Relaxed structures: Fm-3m Au(110) on Pnma YCuS2(101)

5 cells of Au(110) on 1 of YCuS2(101), with [001] along [010]; the film is strained by +1.6% and −4.4% in the plane and +2.5% along its normal. The learned potential PET-MAD placed the film on the substrate, for up to three pairs of terminations. DFT then relaxed up to 6 Å on each side of the interface, with the rest of the substrate held and the rest of the film rigid, and the same atoms of each slab alone.

The interface (40 Au, 16 Cu, 32 S and 16 Y atoms), relaxed in r2SCAN+rVV10:
104
Lattice="3.9301 0 0 0 14.775 0 0 0 48" pbc="T T F"
S 2.942 13.543 7.111
Cu 2.939 0.883 7.753
S 2.946 8.019 8.055
Cu 0.978 9.18 8.151
S 0.976 1.746 8.568
Y 0.978 13.673 8.806
Y 0.982 6.372 9.161
S 0.982 10.989 9.446
S 2.947 4.801 9.911
Y 2.942 2.073 10.5
Y 2.947 9.597 10.529
S 2.945 14.127 10.9
S 0.982 7.755 11.402
Cu 2.952 6.309 11.636
Cu 0.982 0.026 12.079
S 0.977 2.325 12.282
S 2.948 10.79 12.887
Cu 2.948 13.07 13.002
Cu 0.983 6.803 13.523
S 2.948 5.438 13.775
S 0.983 13.757 14.208
Y 0.983 3.638 14.61
Y 0.983 11.002 14.661
S 0.983 8.36 15.192
S 2.948 2.145 15.592
Y 2.948 14.278 16.122
Y 2.948 6.867 16.174
S 2.948 11.523 16.576
S 0.983 5.067 17.009
Cu 2.948 3.702 17.261
Cu 0.983 12.21 17.782
S 0.983 14.49 17.897
S 2.948 8.163 18.535
Cu 2.948 10.443 18.65
Cu 0.983 4.177 19.171
S 2.948 2.811 19.423
S 0.983 11.131 19.857
Y 0.983 1.012 20.259
Y 0.983 8.376 20.31
S 0.983 5.734 20.841
S 2.948 14.293 21.24
Y 2.948 4.24 21.822
Y 2.948 11.652 21.771
S 2.948 8.896 22.224
S 0.983 2.441 22.658
Cu 2.948 1.076 22.909
Cu 0.983 9.584 23.431
S 0.983 11.864 23.545
S 2.945 5.469 24.221
Cu 2.948 7.746 24.253
Cu 0.985 1.625 24.882
S 2.95 0.284 25.114
S 0.981 8.45 25.429
Y 0.986 13.216 25.864
Y 0.979 5.717 26.001
S 0.983 3.112 26.651
S 2.951 11.691 26.842
Y 2.943 9.026 27.272
Y 2.949 1.593 27.622
S 2.941 6.305 27.893
S 0.984 14.538 28.235
Cu 2.957 13.239 28.484
S 0.978 9.402 28.995
Cu 0.944 7.088 29.154
Au 2.889 2.777 30.438
Au 2.886 5.65 30.451
Au 2.885 14.751 30.586
Au 2.888 8.864 30.7
Au 2.886 11.844 30.677
Au 0.923 4.298 31.9
Au 0.917 7.225 31.917
Au 0.92 1.44 32.004
Au 0.918 13.282 32.041
Au 0.918 10.32 32.146
Au 2.883 5.812 33.438
Au 2.885 2.912 33.509
Au 2.885 8.721 33.542
Au 2.882 14.727 33.546
Au 2.882 11.747 33.592
Au 0.919 1.423 34.991
Au 0.918 4.369 34.965
Au 0.92 7.263 34.991
Au 0.919 10.227 35.035
Au 0.917 13.226 35.007
Au 2.884 2.866 36.511
Au 2.884 5.821 36.511
Au 2.884 8.776 36.511
Au 2.884 11.731 36.511
Au 2.884 14.686 36.511
Au 0.919 1.389 37.982
Au 0.919 4.343 37.982
Au 0.919 7.298 37.982
Au 0.919 10.254 37.982
Au 0.919 13.209 37.982
Au 2.885 2.862 39.562
Au 2.885 5.817 39.562
Au 2.885 8.772 39.562
Au 2.885 11.727 39.562
Au 2.885 14.682 39.562
Au 0.923 1.384 40.907
Au 0.923 4.339 40.907
Au 0.923 7.294 40.907
Au 0.923 10.249 40.907
Au 0.923 13.204 40.907

The slab of Pnma YCuS2(101) alone (16 Cu, 32 S and 16 Y atoms), relaxed in r2SCAN+rVV10:
64
Lattice="3.9301 0 0 0 14.775 0 0 0 35.84" pbc="T T F"
S 2.942 13.543 6.817
Cu 2.939 0.883 7.459
S 2.946 8.019 7.761
Cu 0.978 9.18 7.857
S 0.976 1.746 8.274
Y 0.978 13.673 8.512
Y 0.982 6.372 8.867
S 0.982 10.989 9.152
S 2.947 4.801 9.617
Y 2.942 2.073 10.205
Y 2.947 9.597 10.235
S 2.945 14.127 10.605
S 0.982 7.755 11.108
Cu 2.952 6.309 11.342
Cu 0.982 0.026 11.785
S 0.977 2.325 11.988
S 2.948 10.79 12.593
Cu 2.948 13.07 12.708
Cu 0.983 6.803 13.229
S 2.948 5.438 13.48
S 0.983 13.757 13.914
Y 0.983 3.638 14.316
Y 0.983 11.002 14.367
S 0.983 8.36 14.898
S 2.948 2.145 15.297
Y 2.948 14.278 15.828
Y 2.948 6.867 15.879
S 2.948 11.523 16.282
S 0.983 5.067 16.715
Cu 2.948 3.702 16.967
Cu 0.983 12.21 17.488
S 0.983 14.49 17.603
S 2.948 8.163 18.241
Cu 2.948 10.443 18.356
Cu 0.983 4.177 18.877
S 2.948 2.811 19.129
S 0.983 11.131 19.562
Y 0.983 1.012 19.965
Y 0.983 8.376 20.016
S 0.983 5.734 20.547
S 2.948 14.293 20.946
Y 2.948 4.24 21.528
Y 2.948 11.652 21.477
S 2.948 8.896 21.93
S 0.983 2.441 22.363
Cu 2.948 1.076 22.615
Cu 0.983 9.584 23.136
S 0.983 11.864 23.251
S 2.95 5.558 23.86
Cu 2.95 7.859 24.063
Cu 0.984 1.554 24.499
S 2.951 0.136 24.735
S 0.985 8.542 25.231
Y 0.985 5.817 25.637
Y 0.987 13.062 25.621
S 0.986 3.079 26.216
S 2.952 11.661 26.687
Y 2.951 1.514 26.987
Y 2.95 8.97 27.339
S 2.95 6.133 27.593
Cu 2.951 13.481 27.978
S 0.986 14.628 28.076
Cu 0.985 6.963 28.383
S 0.985 9.091 29.034

The strained slab of Fm-3m Au(110) alone (40 Au atoms), relaxed in r2SCAN+rVV10:
40
Lattice="3.9301 0 0 0 14.775 0 0 0 24" pbc="T T F"
Au 2.881 2.859 6.868
Au 2.881 5.814 6.868
Au 2.881 8.769 6.868
Au 2.881 11.724 6.868
Au 2.881 14.679 6.868
Au 0.916 1.381 8.212
Au 0.916 4.336 8.212
Au 0.916 7.291 8.212
Au 0.916 10.246 8.212
Au 0.916 13.201 8.212
Au 2.881 2.859 9.775
Au 2.881 5.814 9.775
Au 2.881 8.769 9.775
Au 2.881 11.724 9.775
Au 2.881 14.679 9.775
Au 0.915 1.382 11.223
Au 0.915 4.337 11.223
Au 0.915 7.292 11.223
Au 0.915 10.247 11.223
Au 0.915 13.202 11.223
Au 2.88 2.859 12.756
Au 2.88 5.814 12.756
Au 2.88 8.769 12.756
Au 2.88 11.724 12.756
Au 2.88 14.679 12.756
Au 0.915 1.382 14.226
Au 0.915 4.337 14.226
Au 0.915 7.292 14.226
Au 0.915 10.247 14.226
Au 0.915 13.202 14.226
Au 2.881 2.855 15.806
Au 2.881 5.81 15.806
Au 2.881 8.765 15.806
Au 2.881 11.72 15.806
Au 2.881 14.675 15.806
Au 0.919 1.377 17.151
Au 0.919 4.332 17.151
Au 0.919 7.287 17.151
Au 0.919 10.242 17.151
Au 0.919 13.197 17.151
